Relaxed crystal structures

La2Au3Zn (Fmmm), relaxed in r2SCAN:
{"group": "Fmmm", "cell": {"a": 7.584, "b": 9.334, "c": 16.162}, "sites": [["La", "8f", 0.25, 0.25, 0.25], ["La", "8g", 0.2437, 0, 0], ["Au", "8i", 0, 0, 0.1729], ["Au", "16m", 0, 0.2386, 0.4136], ["Zn", "8i", 0, 0, 0.3334]]}

HfAu2Zn (Fm-3m), relaxed in r2SCAN:
{"group": "Fm-3m", "cell": {"a": 6.538}, "sites": [["Hf", "4a", 0, 0, 0], ["Au", "8c", 0.25, 0.25, 0.25], ["Zn", "4b", 0.5, 0.5, 0.5]]}

MgAu2Zn (Fm-3m), no spin, relaxed in r2SCAN:
{"group": "Fm-3m", "cell": {"a": 6.406}, "sites": [["Mg", "4a", 0, 0, 0], ["Au", "8c", 0.25, 0.25, 0.25], ["Zn", "4b", 0.5, 0.5, 0.5]]}

Y3Au4Zn2 (Amm2), relaxed in r2SCAN:
{"group": "Amm2", "cell": {"a": 3.839, "b": 12.803, "c": 7.619}, "sites": [["Y", "2a", 0, 0, 0], ["Y", "4d", 0, 0.1915, 0.3801], ["Au", "2a", 0, 0, 0.6127], ["Au", "2b", 0.5, 0, 0.3203], ["Au", "4e", 0.5, 0.1754, 0.0734], ["Zn", "4e", 0.5, 0.1287, 0.7185]]}

La6Au8Zn3 (Pm), no spin, relaxed in r2SCAN:
{"group": "Pm", "cell": {"a": 7.64, "b": 8.038, "c": 7.779, "beta": 118.42}, "sites": [["La", "2c", 0, 0.2504, 0], ["La", "2c", 0.5781, 0.2493, 0.1846], ["La", "2c", 0.2068, 0.2498, 0.5779], ["Au", "2c", 0.6281, 0.2598, 0.6055], ["Au", "1a", 0.3406, 0, 0.3287], ["Au", "1b", 0.3233, 0.5, 0.3107], ["Au", "1a", 0.2453, 0, 0.8981], ["Au", "1b", 0.2541, 0.5, 0.8941], ["Au", "1a", 0.9176, 0, 0.2669], ["Au", "1b", 0.9083, 0.5, 0.2546], ["Zn", "1a", 0.828, 0, 0.579], ["Zn", "1b", 0.8589, 0.5, 0.5899], ["Zn", "1b", 0.5988, 0.5, 0.8407]]}

Lu2AuZn (Fm-3m), relaxed in r2SCAN:
{"group": "Fm-3m", "cell": {"a": 6.969}, "sites": [["Lu", "8c", 0.25, 0.25, 0.25], ["Au", "4a", 0, 0, 0], ["Zn", "4b", 0.5, 0.5, 0.5]]}

CeAuZn (Pnma), relaxed in r2SCAN:
{"group": "Pnma", "cell": {"a": 7.126, "b": 4.628, "c": 7.985}, "sites": [["Ce", "4c", 0.0074, 0.25, 0.2191], ["Au", "4c", 0.2785, 0.25, 0.9126], ["Zn", "4c", 0.1975, 0.25, 0.5812]]}

Sr2Au6Zn3 (R-3c), relaxed in r2SCAN:
{"group": "R-3c", "cell": {"a": 8.449, "c": 21.863}, "sites": [["Sr", "12c", 0, 0, 0.092], ["Au", "36f", 0.0149, 0.3714, 0.3492], ["Zn", "18e", 0.188, 0, 0.25]]}

Nd4Au5Zn3 (Pm), relaxed in r2SCAN:
{"group": "Pm", "cell": {"a": 7.171, "b": 4.608, "c": 7.994, "beta": 90.26}, "sites": [["Nd", "1a", 0, 0, 0], ["Nd", "1a", 0.4985, 0, 0.0686], ["Nd", "1b", 0.0059, 0.5, 0.5611], ["Nd", "1b", 0.5108, 0.5, 0.4945], ["Au", "1a", 0.2292, 0, 0.3689], ["Au", "1a", 0.7131, 0, 0.7118], ["Au", "1a", 0.7896, 0, 0.37], ["Au", "1b", 0.2827, 0.5, 0.8673], ["Au", "1b", 0.7845, 0.5, 0.1741], ["Zn", "1a", 0.3051, 0, 0.7009], ["Zn", "1b", 0.2057, 0.5, 0.1991], ["Zn", "1b", 0.6915, 0.5, 0.8578]]}

CuAuZn2 (Fm-3m), relaxed in r2SCAN:
{"group": "Fm-3m", "cell": {"a": 6.094}, "sites": [["Cu", "4a", 0, 0, 0], ["Au", "4b", 0.5, 0.5, 0.5], ["Zn", "8c", 0.25, 0.25, 0.25]]}

Ca2Au9Zn3 (C222), relaxed in r2SCAN:
{"group": "C222", "cell": {"a": 5.301, "b": 9.914, "c": 9.905}, "sites": [["Ca", "4k", 0.25, 0.25, 0.2434], ["Au", "2a", 0, 0, 0], ["Au", "4k", 0.25, 0.25, 0.5425], ["Au", "4k", 0.25, 0.25, 0.9412], ["Au", "8l", 0.2475, 0.4498, 0.7405], ["Zn", "2b", 0, 0.5, 0], ["Zn", "2c", 0.5, 0, 0.5], ["Zn", "2d", 0, 0, 0.5]]}

CaAu4Zn2 (I4/mmm), relaxed in r2SCAN:
{"group": "I4/mmm", "cell": {"a": 6.94, "c": 5.307}, "sites": [["Ca", "2a", 0, 0, 0], ["Au", "8h", 0.2994, 0.2994, 0], ["Zn", "4d", 0, 0.5, 0.25]]}
